Relaxed structures: Fm-3m Na2O(110) on P4mm BaTiO3(110)

1 cell of Na2O(110) on 1 of BaTiO3(110), with [1-10] along [001]; the film is strained by +4.6% and +3.0% in the plane and −2.2% along its normal. The learned potential PET-MAD placed the film on the substrate, for up to three pairs of terminations. DFT then relaxed up to 6 Å on each side of the interface, with the rest of the substrate held and the rest of the film rigid, and the same atoms of each slab alone.

The interface (7 Ba, 20 Na, 31 O and 7 Ti atoms), relaxed in r2SCAN+rVV10:
65
Lattice="4.0379 0 0 0 5.6231 0 0 0 50.4" pbc="T T F"
O 1.973 1.396 6.598
Ba 4.036 5.618 7.619
O 3.964 2.929 7.781
Ti 2.059 2.592 7.862
O 1.956 4.353 9.105
O 1.985 1.456 9.269
Ba 0.016 2.79 10.618
Ti 2.103 5.542 10.575
O 3.947 5.612 10.572
O 1.974 1.406 12
O 1.974 4.217 12
Ba 0.013 0 13.406
Ti 2.087 2.812 13.406
O 3.953 2.812 13.406
O 1.974 1.406 14.812
O 1.974 4.217 14.812
Ti 2.087 0 16.218
O 3.953 0 16.218
Ba 0.013 2.812 16.218
O 1.974 1.406 17.623
O 1.974 4.217 17.623
Ba 0.013 0 19.029
Ti 2.087 2.812 19.029
O 3.953 2.812 19.029
O 1.972 1.43 20.426
O 1.974 4.234 20.443
O 3.962 0.021 21.819
Ti 2.081 5.614 21.824
Ba 0.001 2.814 21.872
O 1.961 1.439 23.247
O 1.986 4.304 23.268
Ba 0.068 5.603 24.427
O 3.922 2.844 24.693
Ti 2.046 2.719 24.857
O 2.007 1.285 26.003
O 1.798 3.885 26.512
Na 4.017 2.374 26.846
Na 3.399 5.315 27.062
Na 1.873 2.474 28.537
O 3.771 1.094 28.806
Na 1.618 5.424 28.753
O 1.747 3.935 30.545
Na 3.8 2.533 30.577
Na 3.727 5.318 30.637
O 3.763 1.127 32.485
Na 1.745 2.527 32.485
Na 1.744 5.351 32.485
Na 3.763 2.539 34.373
O 1.744 3.939 34.373
Na 3.764 5.339 34.373
O 3.763 1.127 36.261
Na 1.745 2.527 36.261
Na 1.744 5.351 36.261
Na 3.763 2.539 38.149
O 1.744 3.939 38.149
Na 3.764 5.339 38.149
O 3.765 1.127 40.006
Na 1.745 2.521 40.027
Na 1.744 5.357 40.028
Na 3.764 2.55 41.894
Na 3.764 5.328 41.893
O 1.743 3.94 41.986
O 3.765 1.127 43.665
Na 1.745 2.4 43.809
Na 1.748 5.474 43.808

The strained slab of Fm-3m Na2O(110) alone (20 Na and 10 O atoms), relaxed in r2SCAN+rVV10:
30
Lattice="4.0379 0 0 0 5.6231 0 0 0 30.24" pbc="T T F"
Na 3.761 2.688 6.628
Na 3.758 5.237 6.629
O 1.74 3.965 6.772
O 3.757 1.154 8.451
Na 1.74 2.543 8.544
Na 1.739 5.387 8.543
Na 3.757 2.57 10.409
O 1.74 3.964 10.431
Na 3.757 5.357 10.41
O 3.757 1.152 12.288
Na 1.739 2.552 12.288
Na 1.738 5.376 12.288
Na 3.757 2.565 14.177
O 1.738 3.964 14.176
Na 3.758 5.364 14.176
O 3.757 1.152 16.064
Na 1.739 2.552 16.064
Na 1.738 5.376 16.064
Na 3.757 2.565 17.953
O 1.738 3.964 17.952
Na 3.758 5.364 17.952
O 3.759 1.153 19.81
Na 1.739 2.546 19.831
Na 1.738 5.382 19.831
Na 3.758 2.575 21.697
Na 3.758 5.354 21.696
O 1.738 3.965 21.789
O 3.76 1.153 23.468
Na 1.74 2.425 23.612
Na 1.743 5.499 23.612
